Relaxed surfaces of CdY2S4 (I-4m2)

Miller indices refer to the conventional cell with roughly a = 3.9 Å, c = 21.7 Å. A slab's termination, or an adsorbate's site, needn't be the most stable one. Unless it was free, the lattice is the bulk crystal's, which may come from another functional.

A (001) slab (1 Cd, 4 S and 2 Y atoms), relaxed in r2SCAN+rVV10:
7
Lattice="3.8573 0 0 0 3.8573 0 0 0 23.9353" pbc="T T F"
S 0 0 7.557
Y 1.929 1.929 8.382
S 1.929 0 10.36
Cd 0 0 11.968
S 0 1.929 13.576
Y 1.929 1.929 15.553
S 0 0 16.378

A (114) slab (5 Cd, 20 S and 10 Y atoms), relaxed in r2SCAN+rVV10:
35
Lattice="5.4551 0 0 2.7275 12.0522 0 0 0 26.6408" pbc="T T F"
S 4.022 10.614 7.795
S 5.299 1.487 7.923
Y 2.569 0.939 7.967
S 4.383 6.331 8.698
Cd 5.166 8.647 8.687
S 2.691 3.364 9.034
Y 5.496 3.947 9.349
Y 2.712 11.589 10.034
S 6.932 9.155 10.361
S 2.711 0.168 10.486
Cd 2.892 7.008 10.637
S 5.456 2.072 11.407
S 1.434 5.116 11.421
Y 2.744 2.721 11.76
Y 5.482 10.293 12.506
S 4.103 7.914 12.718
S 2.75 10.984 12.815
Cd 5.455 5.879 13.32
S 2.75 0.775 13.826
S 4.103 3.845 13.923
Y 5.482 1.466 14.135
Y 2.744 9.038 14.88
S 6.889 6.643 15.22
S 5.456 9.687 15.234
Cd 2.892 4.751 16.003
S 2.711 11.591 16.155
S 1.476 2.604 16.28
Y 2.712 0.17 16.606
Y 5.496 7.812 17.292
S 2.691 8.395 17.607
S 4.383 5.428 17.943
Cd 5.166 3.112 17.953
S 5.299 10.272 18.718
Y 2.569 10.82 18.674
S 4.022 1.145 18.845

A (101) slab (4 Cd, 16 S and 8 Y atoms), relaxed in r2SCAN+rVV10 with the first 11 atoms held:
28
Lattice="3.8573 0 0 -1.9287 10.9186 0 0 0 30.0074" pbc="T T F"
Y 0 6.361 11.948
S 1.929 8.317 12.299
Y 1.929 2.514 13.217
S 1.929 5.306 13.718
Cd 1.929 9.556 14.481
S 1.929 0.217 14.764
S 0 2.887 15.243
Y 0 5.679 15.744
S 1.929 7.636 16.096
Y 1.929 1.833 17.014
S 1.929 4.625 17.515
S 0 4.077 7.774
S 1.929 8.591 8.03
Y 0 6.784 8.254
Y 1.929 3.274 9.441
S 1.929 5.947 10.038
Cd 1.929 10.026 10.301
S 1.929 0.762 10.658
S 0 3.508 11.52
Cd 1.929 8.788 18.283
S 0 10.424 18.518
S 0 2.199 18.975
Y 0 4.904 19.791
S 1.929 7.007 20.109
Y 1.929 1.32 20.608
S 1.929 3.826 21.368
Cd 1.929 8.96 21.592
S 0 10.307 22.406

A (110) slab (4 Cd, 16 S and 8 Y atoms), relaxed in r2SCAN+rVV10 with the first 9 atoms held:
28
Lattice="5.4551 0 0 -2.7275 10.747 0 0 0 26.2101" pbc="T T F"
S 4.091 1.605 11.741
S -1.364 9.142 11.741
Cd 0 0 13.105
Y 2.728 3.592 13.105
S 0 4.318 13.105
S 2.728 6.429 13.105
Y 0 7.154 13.105
S 1.364 1.605 14.469
S 1.364 9.142 14.469
Cd 0 0 8.622
S 1.415 1.806 8.898
S 1.312 8.941 8.898
Cd 2.728 0 10.336
S 2.729 4.339 10.413
S -0.002 6.408 10.413
Y -0.023 3.67 10.451
Y 2.751 7.077 10.451
Y -0.021 3.479 15.846
S 2.729 4.396 15.782
S -0.001 6.351 15.782
Y 2.749 7.268 15.846
Cd 2.728 0 15.995
S 4.063 1.641 17.355
S -1.336 9.106 17.355
Y 2.839 3.783 18.316
Y -0.111 6.964 18.316
S 0.085 4.238 18.636
S 2.643 6.509 18.636
